Relaxed structures from a DFT study of the Ti vacancy on Si/Ti-terminated C49 TiSi2(001)

They can include metastable forms and reference structures, such as a clean host or a free molecule. Learned potentials proposed many of the starting structures, and made any amorphous part.

A slab (60 Si and 29 Ti atoms), relaxed in r2SCAN with the first 45 atoms held:
89
Lattice="8.8173 6.757 0 -8.8173 6.757 0 0 0 24" pbc="T T F"
Si -3.527 3.374 6.5
Si 0 3.374 6.5
Si 3.527 3.375 6.5
Ti -5.29 5.363 6.5
Ti -1.763 5.363 6.5
Ti 1.764 5.363 6.5
Ti 5.29 5.363 6.5
Si -7.054 7.545 6.5
Si -3.527 7.545 6.5
Si 0 7.545 6.5
Si 3.527 7.545 6.5
Si 7.054 7.545 6.5
Si -1.763 10.132 6.5
Si 1.763 10.132 6.5
Ti 0 12.12 6.5
Ti 0 1.394 8.283
Si -1.764 3.382 8.283
Si 1.763 3.382 8.283
Si -7.054 5.969 8.283
Si -3.527 5.969 8.283
Si 0 5.969 8.283
Si 3.527 5.969 8.283
Si 7.054 5.969 8.283
Ti -5.29 8.151 8.283
Ti -1.764 8.151 8.283
Ti 1.764 8.151 8.283
Ti 5.29 8.151 8.283
Si -3.527 10.139 8.283
Si 0 10.139 8.283
Si 3.527 10.139 8.283
Si -3.527 3.374 10.065
Si 0 3.374 10.065
Si 3.527 3.375 10.065
Ti -5.29 5.363 10.065
Ti -1.763 5.363 10.065
Ti 1.764 5.363 10.065
Ti 5.29 5.363 10.065
Si -7.054 7.545 10.065
Si -3.527 7.545 10.065
Si 0 7.545 10.065
Si 3.527 7.545 10.065
Si 7.054 7.545 10.065
Si -1.763 10.132 10.065
Si 1.763 10.132 10.065
Ti 0 12.12 10.065
Si 1.764 3.388 11.847
Si 3.559 5.965 11.849
Si 7.026 5.961 11.847
Ti 0.007 1.379 11.866
Si -1.776 3.403 11.862
Si -7.077 6.028 11.87
Si -3.511 5.997 11.862
Si 0.012 5.98 11.854
Ti -5.287 8.121 11.86
Ti -1.77 8.121 11.873
Ti 1.755 8.136 11.857
Ti 5.296 8.154 11.852
Si -3.544 10.145 11.851
Si 0.012 10.143 11.85
Si 3.534 10.151 11.852
Si 3.516 3.278 13.548
Si -1.775 10.194 13.488
Si 0.019 3.37 13.62
Ti -5.336 5.37 13.573
Ti -1.722 5.417 13.646
Ti 1.831 5.365 13.592
Si 7.04 7.503 13.644
Si 3.544 7.557 13.628
Ti -0.043 12.145 13.601
Si -3.521 3.465 13.727
Ti 5.274 5.383 13.698
Si 1.73 10.135 13.656
Si -3.724 7.343 13.785
Si 0.104 7.37 13.768
Si -6.962 7.477 13.812
Si -1.824 8.184 14.843
Ti -0.033 1.41 15.316
Ti 5.314 8.251 15.326
Si -1.706 3.459 15.368
Ti 1.829 8.199 15.376
Si 3.482 10.253 15.377
Si 1.449 3.567 15.62
Si -7.156 5.961 15.621
Si 7.069 6.207 15.644
Si 0.325 5.854 15.712
Si 3.56 6.343 15.65
Si 0.384 10.553 15.667
Si 3.876 4.01 15.759
Ti -2.225 10.51 15.876

A slab (96 Si and 48 Ti atoms), relaxed in r2SCAN with the first 72 atoms held:
144
Lattice="-7.0539 13.514 0 -14.1078 0 0 0 0 24" pbc="T T F"
Si -12.344 0.788 6.5
Si -8.817 0.788 6.5
Si -5.29 0.788 6.5
Si -1.763 0.788 6.5
Si -14.108 3.374 6.5
Si -10.581 3.374 6.5
Si -7.054 3.374 6.5
Si -3.527 3.374 6.5
Ti -15.871 5.363 6.5
Ti -12.344 5.363 6.5
Ti -8.817 5.363 6.5
Ti -5.29 5.363 6.5
Si -17.635 7.545 6.5
Si -14.108 7.545 6.5
Si -10.581 7.545 6.5
Si -7.054 7.545 6.5
Si -15.871 10.132 6.5
Si -12.344 10.132 6.5
Si -8.817 10.132 6.5
Si -5.29 10.132 6.5
Ti -17.635 12.12 6.5
Ti -14.108 12.12 6.5
Ti -10.581 12.12 6.5
Ti -7.054 12.12 6.5
Ti -14.108 1.394 8.283
Ti -10.581 1.394 8.283
Ti -7.054 1.394 8.283
Ti -3.527 1.394 8.283
Si -15.871 3.382 8.283
Si -12.344 3.382 8.283
Si -8.817 3.382 8.283
Si -5.29 3.382 8.283
Si -14.108 5.969 8.283
Si -10.581 5.969 8.283
Si -7.054 5.969 8.283
Si -3.527 5.969 8.283
Ti -15.871 8.151 8.283
Ti -12.344 8.151 8.283
Ti -8.817 8.151 8.283
Ti -5.29 8.151 8.283
Si -17.635 10.139 8.283
Si -14.108 10.139 8.283
Si -10.581 10.139 8.283
Si -7.054 10.139 8.283
Si -19.398 12.726 8.283
Si -15.871 12.726 8.283
Si -12.344 12.726 8.283
Si -8.817 12.726 8.283
Si -12.344 0.788 10.065
Si -8.817 0.788 10.065
Si -5.29 0.788 10.065
Si -1.763 0.788 10.065
Si -14.108 3.374 10.065
Si -10.581 3.374 10.065
Si -7.054 3.374 10.065
Si -3.527 3.374 10.065
Ti -15.871 5.363 10.065
Ti -12.344 5.363 10.065
Ti -8.817 5.363 10.065
Ti -5.29 5.363 10.065
Si -17.635 7.545 10.065
Si -14.108 7.545 10.065
Si -10.581 7.545 10.065
Si -7.054 7.545 10.065
Si -15.871 10.132 10.065
Si -12.344 10.132 10.065
Si -8.817 10.132 10.065
Si -5.29 10.132 10.065
Ti -17.635 12.12 10.065
Ti -14.108 12.12 10.065
Ti -10.581 12.12 10.065
Ti -7.054 12.12 10.065
Ti -14.108 1.389 11.847
Ti -10.581 1.389 11.847
Ti -7.054 1.389 11.847
Ti -3.527 1.389 11.847
Ti -15.871 8.146 11.847
Ti -12.344 8.146 11.847
Ti -8.817 8.146 11.847
Ti -5.29 8.146 11.847
Si -15.871 3.398 11.861
Si -12.344 3.398 11.861
Si -8.817 3.398 11.861
Si -5.29 3.398 11.861
Si -14.108 5.966 11.854
Si -10.581 5.966 11.854
Si -7.054 5.966 11.854
Si -3.527 5.966 11.854
Si -17.635 10.155 11.861
Si -14.108 10.155 11.861
Si -10.581 10.155 11.861
Si -7.054 10.155 11.861
Si -19.398 12.723 11.854
Si -15.871 12.723 11.854
Si -12.344 12.723 11.854
Si -8.817 12.723 11.854
Si -12.344 0.776 13.628
Si -8.817 0.776 13.628
Si -5.29 0.776 13.628
Si -1.764 0.776 13.628
Si -17.635 7.533 13.628
Si -14.108 7.533 13.628
Si -10.581 7.533 13.628
Si -7.054 7.533 13.628
Si -14.108 3.389 13.703
Si -10.581 3.389 13.703
Si -7.054 3.389 13.703
Si -3.527 3.389 13.703
Ti -15.871 5.403 13.66
Ti -12.344 5.403 13.66
Ti -8.817 5.403 13.66
Ti -5.29 5.403 13.66
Si -19.398 10.146 13.703
Si -15.871 10.146 13.703
Si -12.344 10.146 13.703
Si -8.817 10.146 13.703
Ti -17.635 12.16 13.66
Ti -14.108 12.16 13.66
Ti -10.581 12.16 13.66
Ti -7.054 12.16 13.66
Ti -14.108 1.374 15.326
Ti -10.581 1.374 15.326
Ti -7.054 1.374 15.326
Ti -3.527 1.374 15.326
Ti -15.871 8.131 15.326
Ti -12.344 8.131 15.326
Ti -8.817 8.131 15.326
Ti -5.29 8.131 15.326
Si -12.344 3.374 15.397
Si -8.817 3.374 15.397
Si -5.29 3.374 15.397
Si -1.764 3.374 15.397
Si -17.635 10.131 15.397
Si -14.108 10.131 15.397
Si -10.581 10.131 15.397
Si -7.054 10.131 15.397
Si -14.108 6.156 15.527
Si -10.581 6.156 15.527
Si -7.054 6.156 15.527
Si -3.527 6.156 15.527
Si -19.398 12.913 15.527
Si -15.871 12.913 15.527
Si -12.344 12.913 15.527
Si -8.817 12.913 15.527

A slab (96 Si and 47 Ti atoms), relaxed in r2SCAN with the first 72 atoms held:
143
Lattice="-7.0539 13.514 0 -14.1078 0 0 0 0 24" pbc="T T F"
Si -12.344 0.788 6.5
Si -8.817 0.788 6.5
Si -5.29 0.788 6.5
Si -1.763 0.788 6.5
Si -14.108 3.374 6.5
Si -10.581 3.374 6.5
Si -7.054 3.374 6.5
Si -3.527 3.374 6.5
Ti -15.871 5.363 6.5
Ti -12.344 5.363 6.5
Ti -8.817 5.363 6.5
Ti -5.29 5.363 6.5
Si -17.635 7.545 6.5
Si -14.108 7.545 6.5
Si -10.581 7.545 6.5
Si -7.054 7.545 6.5
Si -15.871 10.132 6.5
Si -12.344 10.132 6.5
Si -8.817 10.132 6.5
Si -5.29 10.132 6.5
Ti -17.635 12.12 6.5
Ti -14.108 12.12 6.5
Ti -10.581 12.12 6.5
Ti -7.054 12.12 6.5
Ti -14.108 1.394 8.283
Ti -10.581 1.394 8.283
Ti -7.054 1.394 8.283
Ti -3.527 1.394 8.283
Si -15.871 3.382 8.283
Si -12.344 3.382 8.283
Si -8.817 3.382 8.283
Si -5.29 3.382 8.283
Si -14.108 5.969 8.283
Si -10.581 5.969 8.283
Si -7.054 5.969 8.283
Si -3.527 5.969 8.283
Ti -15.871 8.151 8.283
Ti -12.344 8.151 8.283
Ti -8.817 8.151 8.283
Ti -5.29 8.151 8.283
Si -17.635 10.139 8.283
Si -14.108 10.139 8.283
Si -10.581 10.139 8.283
Si -7.054 10.139 8.283
Si -19.398 12.726 8.283
Si -15.871 12.726 8.283
Si -12.344 12.726 8.283
Si -8.817 12.726 8.283
Si -12.344 0.788 10.065
Si -8.817 0.788 10.065
Si -5.29 0.788 10.065
Si -1.763 0.788 10.065
Si -14.108 3.374 10.065
Si -10.581 3.374 10.065
Si -7.054 3.374 10.065
Si -3.527 3.374 10.065
Ti -15.871 5.363 10.065
Ti -12.344 5.363 10.065
Ti -8.817 5.363 10.065
Ti -5.29 5.363 10.065
Si -17.635 7.545 10.065
Si -14.108 7.545 10.065
Si -10.581 7.545 10.065
Si -7.054 7.545 10.065
Si -15.871 10.132 10.065
Si -12.344 10.132 10.065
Si -8.817 10.132 10.065
Si -5.29 10.132 10.065
Ti -17.635 12.12 10.065
Ti -14.108 12.12 10.065
Ti -10.581 12.12 10.065
Ti -7.054 12.12 10.065
Ti -14.109 1.38 11.835
Ti -10.587 1.379 11.848
Ti -3.531 1.389 11.846
Si -12.352 3.397 11.847
Si -1.764 3.377 11.845
Si -14.105 5.951 11.828
Si -3.508 5.965 11.824
Ti -15.87 8.15 11.841
Ti -8.814 8.147 11.829
Ti -7.053 1.396 11.858
Si -8.819 3.408 11.858
Si -5.298 3.398 11.857
Si -7.059 6.025 11.879
Si -10.588 6.06 11.893
Ti -12.318 8.136 11.861
Ti -5.307 8.141 11.861
Si -17.634 10.143 11.856
Si -14.068 10.145 11.891
Si -7.089 10.144 11.893
Si -10.581 10.159 11.869
Si -19.401 12.721 11.861
Si -15.871 12.72 11.857
Si -12.343 12.713 11.854
Si -8.816 12.702 11.86
Si -12.362 0.775 13.631
Si -8.827 0.781 13.618
Si -5.295 0.758 13.621
Si -1.756 0.781 13.622
Ti -15.862 5.369 13.613
Ti -12.364 5.395 13.618
Ti -8.871 5.396 13.63
Ti -5.245 5.409 13.579
Si -17.613 7.524 13.611
Si -14.113 7.503 13.601
Si -14.116 3.367 13.679
Si -10.601 3.402 13.674
Si -7.062 3.447 13.734
Si -3.539 3.393 13.688
Si -8.886 10.033 13.738
Si -15.863 10.138 13.686
Si -12.257 10.097 13.745
Si -5.28 10.117 13.697
Ti -17.636 12.143 13.683
Ti -7.051 12.134 13.666
Ti -14.108 12.152 13.671
Ti -10.576 12.163 13.651
Si -7.167 7.494 13.755
Si -10.404 7.642 13.78
Ti -14.11 1.381 15.337
Ti -10.583 1.401 15.311
Ti -7.075 1.387 15.323
Ti -3.534 1.372 15.322
Ti -12.402 8.009 15.302
Ti -5.247 8.036 15.299
Ti -15.849 8.125 15.309
Si -7.088 9.878 15.328
Si -12.362 3.4 15.375
Si -8.874 3.422 15.378
Si -1.765 3.37 15.384
Si -17.606 10.096 15.394
Si -14.073 10.106 15.358
Si -5.307 3.404 15.456
Si -14.117 6.093 15.498
Si -10.61 6.124 15.52
Si -3.325 6.067 15.52
Si -15.874 12.933 15.525
Si -12.396 12.95 15.534
Si -19.284 12.935 15.585
Si -8.903 12.958 15.57
Si -5.486 5.609 16.289
Si -7.055 11.924 16.551

A slab (96 Si and 47 Ti atoms), relaxed in r2SCAN with the first 72 atoms held:
143
Lattice="-7.0539 13.514 0 -14.1078 0 0 0 0 24" pbc="T T F"
Si -12.344 0.788 6.5
Si -8.817 0.788 6.5
Si -5.29 0.788 6.5
Si -1.763 0.788 6.5
Si -14.108 3.374 6.5
Si -10.581 3.374 6.5
Si -7.054 3.374 6.5
Si -3.527 3.374 6.5
Ti -15.871 5.363 6.5
Ti -12.344 5.363 6.5
Ti -8.817 5.363 6.5
Ti -5.29 5.363 6.5
Si -17.635 7.545 6.5
Si -14.108 7.545 6.5
Si -10.581 7.545 6.5
Si -7.054 7.545 6.5
Si -15.871 10.132 6.5
Si -12.344 10.132 6.5
Si -8.817 10.132 6.5
Si -5.29 10.132 6.5
Ti -17.635 12.12 6.5
Ti -14.108 12.12 6.5
Ti -10.581 12.12 6.5
Ti -7.054 12.12 6.5
Ti -14.108 1.394 8.283
Ti -10.581 1.394 8.283
Ti -7.054 1.394 8.283
Ti -3.527 1.394 8.283
Si -15.871 3.382 8.283
Si -12.344 3.382 8.283
Si -8.817 3.382 8.283
Si -5.29 3.382 8.283
Si -14.108 5.969 8.283
Si -10.581 5.969 8.283
Si -7.054 5.969 8.283
Si -3.527 5.969 8.283
Ti -15.871 8.151 8.283
Ti -12.344 8.151 8.283
Ti -8.817 8.151 8.283
Ti -5.29 8.151 8.283
Si -17.635 10.139 8.283
Si -14.108 10.139 8.283
Si -10.581 10.139 8.283
Si -7.054 10.139 8.283
Si -19.398 12.726 8.283
Si -15.871 12.726 8.283
Si -12.344 12.726 8.283
Si -8.817 12.726 8.283
Si -12.344 0.788 10.065
Si -8.817 0.788 10.065
Si -5.29 0.788 10.065
Si -1.763 0.788 10.065
Si -14.108 3.374 10.065
Si -10.581 3.374 10.065
Si -7.054 3.374 10.065
Si -3.527 3.374 10.065
Ti -15.871 5.363 10.065
Ti -12.344 5.363 10.065
Ti -8.817 5.363 10.065
Ti -5.29 5.363 10.065
Si -17.635 7.545 10.065
Si -14.108 7.545 10.065
Si -10.581 7.545 10.065
Si -7.054 7.545 10.065
Si -15.871 10.132 10.065
Si -12.344 10.132 10.065
Si -8.817 10.132 10.065
Si -5.29 10.132 10.065
Ti -17.635 12.12 10.065
Ti -14.108 12.12 10.065
Ti -10.581 12.12 10.065
Ti -7.054 12.12 10.065
Ti -14.106 1.385 11.848
Ti -7.058 1.391 11.848
Ti -3.53 1.393 11.839
Si -14.106 5.944 11.835
Si -3.531 5.948 11.833
Ti -15.87 8.148 11.832
Ti -12.329 8.133 11.849
Ti -8.822 8.145 11.827
Si -17.611 10.155 11.846
Ti -10.581 1.386 11.853
Si -15.872 3.389 11.851
Si -12.341 3.396 11.861
Si -8.822 3.411 11.869
Si -5.297 3.403 11.852
Si -10.572 6.027 11.891
Si -7.061 6.032 11.894
Ti -5.306 8.143 11.859
Si -14.062 10.147 11.889
Si -10.607 10.165 11.885
Si -7.062 10.166 11.88
Si -19.399 12.71 11.855
Si -15.863 12.729 11.859
Si -12.344 12.717 11.857
Si -8.828 12.701 11.858
Si -8.82 0.784 13.631
Si -5.287 0.787 13.61
Si -1.767 0.784 13.618
Ti -15.88 5.396 13.637
Ti -12.351 5.41 13.626
Ti -5.283 5.407 13.617
Si -17.63 7.512 13.601
Si -14.124 7.516 13.598
Si -8.85 10.021 13.559
Si -19.37 10.108 13.601
Si -12.362 0.718 13.652
Si -14.11 3.393 13.681
Si -10.585 3.405 13.723
Si -7.054 3.415 13.711
Si -3.541 3.402 13.678
Ti -8.814 5.403 13.695
Si -10.463 7.602 13.736
Si -15.834 10.128 13.662
Ti -17.604 12.154 13.657
Ti -14.098 12.156 13.685
Ti -10.576 12.172 13.66
Ti -7.077 12.15 13.661
Si -7.168 7.592 13.754
Si -12.277 10.098 13.757
Ti -14.114 1.422 15.32
Ti -10.597 1.359 15.329
Ti -7.05 1.381 15.324
Ti -3.546 1.417 15.318
Ti -12.419 8.002 15.311
Ti -15.876 8.109 15.297
Ti -5.215 8.125 15.339
Si -12.355 3.399 15.385
Si -8.814 3.372 15.398
Si -5.295 3.419 15.386
Si -1.78 3.392 15.373
Si -17.559 10.135 15.366
Si -14.097 10.09 15.379
Si -14.129 6.093 15.483
Si -3.535 6.125 15.492
Si -15.877 12.915 15.529
Si -12.335 12.972 15.529
Si -10.559 6.231 15.574
Si -7.001 6.243 15.609
Si -19.469 12.908 15.633
Si -8.831 13.061 15.631
Si -6.239 10.603 15.731
Si -8.629 10.747 15.729

A slab (96 Si and 47 Ti atoms), relaxed in r2SCAN with the first 72 atoms held:
143
Lattice="-7.0539 13.514 0 -14.1078 0 0 0 0 24" pbc="T T F"
Si -12.344 0.788 6.5
Si -8.817 0.788 6.5
Si -5.29 0.788 6.5
Si -1.763 0.788 6.5
Si -14.108 3.374 6.5
Si -10.581 3.374 6.5
Si -7.054 3.374 6.5
Si -3.527 3.374 6.5
Ti -15.871 5.363 6.5
Ti -12.344 5.363 6.5
Ti -8.817 5.363 6.5
Ti -5.29 5.363 6.5
Si -17.635 7.545 6.5
Si -14.108 7.545 6.5
Si -10.581 7.545 6.5
Si -7.054 7.545 6.5
Si -15.871 10.132 6.5
Si -12.344 10.132 6.5
Si -8.817 10.132 6.5
Si -5.29 10.132 6.5
Ti -17.635 12.12 6.5
Ti -14.108 12.12 6.5
Ti -10.581 12.12 6.5
Ti -7.054 12.12 6.5
Ti -14.108 1.394 8.283
Ti -10.581 1.394 8.283
Ti -7.054 1.394 8.283
Ti -3.527 1.394 8.283
Si -15.871 3.382 8.283
Si -12.344 3.382 8.283
Si -8.817 3.382 8.283
Si -5.29 3.382 8.283
Si -14.108 5.969 8.283
Si -10.581 5.969 8.283
Si -7.054 5.969 8.283
Si -3.527 5.969 8.283
Ti -15.871 8.151 8.283
Ti -12.344 8.151 8.283
Ti -8.817 8.151 8.283
Ti -5.29 8.151 8.283
Si -17.635 10.139 8.283
Si -14.108 10.139 8.283
Si -10.581 10.139 8.283
Si -7.054 10.139 8.283
Si -19.398 12.726 8.283
Si -15.871 12.726 8.283
Si -12.344 12.726 8.283
Si -8.817 12.726 8.283
Si -12.344 0.788 10.065
Si -8.817 0.788 10.065
Si -5.29 0.788 10.065
Si -1.763 0.788 10.065
Si -14.108 3.374 10.065
Si -10.581 3.374 10.065
Si -7.054 3.374 10.065
Si -3.527 3.374 10.065
Ti -15.871 5.363 10.065
Ti -12.344 5.363 10.065
Ti -8.817 5.363 10.065
Ti -5.29 5.363 10.065
Si -17.635 7.545 10.065
Si -14.108 7.545 10.065
Si -10.581 7.545 10.065
Si -7.054 7.545 10.065
Si -15.871 10.132 10.065
Si -12.344 10.132 10.065
Si -8.817 10.132 10.065
Si -5.29 10.132 10.065
Ti -17.635 12.12 10.065
Ti -14.108 12.12 10.065
Ti -10.581 12.12 10.065
Ti -7.054 12.12 10.065
Ti -14.107 1.378 11.849
Ti -10.586 1.374 11.848
Si -1.766 3.383 11.848
Si -14.105 5.946 11.826
Si -3.513 5.96 11.818
Ti -15.866 8.149 11.836
Ti -12.328 8.131 11.849
Ti -8.816 8.138 11.838
Si -17.614 10.151 11.844
Ti -7.055 1.395 11.858
Ti -3.538 1.395 11.851
Si -12.351 3.39 11.851
Si -8.821 3.402 11.862
Si -5.3 3.401 11.857
Si -10.587 6.04 11.882
Si -7.062 6.056 11.913
Ti -5.305 8.139 11.856
Si -14.06 10.146 11.885
Si -10.603 10.164 11.882
Si -7.063 10.152 11.886
Si -19.404 12.703 11.854
Si -15.864 12.723 11.856
Si -12.344 12.71 11.853
Si -8.831 12.697 11.858
Si -8.827 0.778 13.625
Si -5.293 0.755 13.617
Si -1.768 0.775 13.623
Ti -15.87 5.382 13.607
Ti -12.359 5.396 13.612
Ti -8.878 5.376 13.641
Ti -5.242 5.412 13.576
Si -17.616 7.521 13.601
Si -14.116 7.502 13.596
Si -8.852 10.009 13.563
Si -19.371 10.093 13.606
Si -15.833 10.14 13.65
Si -12.365 0.701 13.655
Si -14.113 3.383 13.681
Si -10.601 3.38 13.681
Si -7.066 3.442 13.734
Si -3.545 3.413 13.687
Ti -17.61 12.146 13.658
Ti -7.085 12.142 13.666
Ti -14.099 12.154 13.68
Ti -10.574 12.169 13.667
Si -7.142 7.526 13.804
Si -10.446 7.586 13.761
Si -12.268 10.094 13.755
Ti -14.11 1.417 15.321
Ti -10.604 1.361 15.321
Ti -7.072 1.378 15.327
Ti -3.54 1.421 15.313
Ti -12.412 8.002 15.305
Ti -15.853 8.139 15.294
Ti -5.187 8.107 15.325
Si -15.882 3.402 15.382
Si -12.348 3.406 15.381
Si -8.876 3.389 15.387
Si -17.549 10.137 15.365
Si -14.089 10.107 15.363
Si -5.326 3.429 15.462
Si -14.122 6.09 15.495
Si -10.62 6.114 15.535
Si -3.339 6.085 15.516
Si -15.889 12.908 15.52
Si -12.345 12.97 15.546
Si -19.48 12.883 15.634
Si -8.837 13.06 15.639
Si -6.279 10.558 15.724
Si -8.656 10.747 15.735
Si -5.519 5.655 16.266

A slab (96 Si and 47 Ti atoms), relaxed in r2SCAN with the first 72 atoms held:
143
Lattice="-7.0539 13.514 0 -14.1078 0 0 0 0 24" pbc="T T F"
Si -12.344 0.788 6.5
Si -8.817 0.788 6.5
Si -5.29 0.788 6.5
Si -1.763 0.788 6.5
Si -14.108 3.374 6.5
Si -10.581 3.374 6.5
Si -7.054 3.374 6.5
Si -3.527 3.374 6.5
Ti -15.871 5.363 6.5
Ti -12.344 5.363 6.5
Ti -8.817 5.363 6.5
Ti -5.29 5.363 6.5
Si -17.635 7.545 6.5
Si -14.108 7.545 6.5
Si -10.581 7.545 6.5
Si -7.054 7.545 6.5
Si -15.871 10.132 6.5
Si -12.344 10.132 6.5
Si -8.817 10.132 6.5
Si -5.29 10.132 6.5
Ti -17.635 12.12 6.5
Ti -14.108 12.12 6.5
Ti -10.581 12.12 6.5
Ti -7.054 12.12 6.5
Ti -14.108 1.394 8.283
Ti -10.581 1.394 8.283
Ti -7.054 1.394 8.283
Ti -3.527 1.394 8.283
Si -15.871 3.382 8.283
Si -12.344 3.382 8.283
Si -8.817 3.382 8.283
Si -5.29 3.382 8.283
Si -14.108 5.969 8.283
Si -10.581 5.969 8.283
Si -7.054 5.969 8.283
Si -3.527 5.969 8.283
Ti -15.871 8.151 8.283
Ti -12.344 8.151 8.283
Ti -8.817 8.151 8.283
Ti -5.29 8.151 8.283
Si -17.635 10.139 8.283
Si -14.108 10.139 8.283
Si -10.581 10.139 8.283
Si -7.054 10.139 8.283
Si -19.398 12.726 8.283
Si -15.871 12.726 8.283
Si -12.344 12.726 8.283
Si -8.817 12.726 8.283
Si -12.344 0.788 10.065
Si -8.817 0.788 10.065
Si -5.29 0.788 10.065
Si -1.763 0.788 10.065
Si -14.108 3.374 10.065
Si -10.581 3.374 10.065
Si -7.054 3.374 10.065
Si -3.527 3.374 10.065
Ti -15.871 5.363 10.065
Ti -12.344 5.363 10.065
Ti -8.817 5.363 10.065
Ti -5.29 5.363 10.065
Si -17.635 7.545 10.065
Si -14.108 7.545 10.065
Si -10.581 7.545 10.065
Si -7.054 7.545 10.065
Si -15.871 10.132 10.065
Si -12.344 10.132 10.065
Si -8.817 10.132 10.065
Si -5.29 10.132 10.065
Ti -17.635 12.12 10.065
Ti -14.108 12.12 10.065
Ti -10.581 12.12 10.065
Ti -7.054 12.12 10.065
Ti -10.578 1.381 11.845
Ti -7.054 1.379 11.847
Si -8.813 3.398 11.846
Si -7.054 5.96 11.833
Si -3.544 5.971 11.831
Ti -12.349 8.141 11.826
Ti -5.296 8.149 11.847
Si -7.052 10.149 11.849
Ti -14.11 1.396 11.864
Ti -3.518 1.386 11.861
Si -15.864 3.401 11.866
Si -12.343 3.409 11.862
Si -5.289 3.384 11.851
Si -14.1 6.058 11.904
Si -10.575 6.053 11.889
Ti -15.863 8.139 11.851
Ti -8.832 8.135 11.85
Si -17.636 10.146 11.856
Si -14.101 10.144 11.868
Si -10.592 10.149 11.854
Si -19.396 12.722 11.855
Si -15.862 12.711 11.863
Si -12.348 12.696 11.859
Si -8.821 12.708 11.855
Si -1.763 0.723 13.643
Si -12.334 0.78 13.624
Si -8.811 0.767 13.625
Si -5.294 0.768 13.62
Ti -15.908 5.424 13.59
Ti -12.291 5.407 13.638
Ti -8.795 5.396 13.609
Ti -5.3 5.383 13.606
Si -17.654 7.534 13.621
Si -7.068 7.505 13.621
Si -14.096 3.445 13.741
Si -10.562 3.397 13.673
Si -7.052 3.384 13.686
Si -3.522 3.4 13.697
Si -12.337 10.007 13.749
Si -15.881 10.109 13.69
Si -8.816 10.117 13.664
Si -5.298 10.148 13.686
Ti -17.631 12.148 13.676
Ti -14.093 12.111 13.697
Ti -10.602 12.12 13.684
Ti -7.047 12.151 13.66
Si -13.983 7.609 13.779
Si -10.75 7.613 13.797
Ti -14.091 1.368 15.328
Ti -10.569 1.388 15.318
Ti -7.053 1.38 15.321
Ti -3.539 1.374 15.319
Ti -15.916 8.057 15.324
Ti -8.816 8.091 15.333
Ti -5.321 8.139 15.318
Si -12.285 3.39 15.387
Si -8.818 3.416 15.388
Si -5.295 3.393 15.389
Si -14.146 9.935 15.376
Si -17.662 10.109 15.389
Si -10.492 10.059 15.391
Si -7.067 10.132 15.377
Si -15.853 3.393 15.452
Si -10.502 6.041 15.531
Si -7.063 6.117 15.525
Si -3.74 6.083 15.534
Si -19.38 12.912 15.521
Si -15.86 12.932 15.537
Si -12.347 12.935 15.531
Si -8.822 12.893 15.553
Si -15.7 5.598 16.297
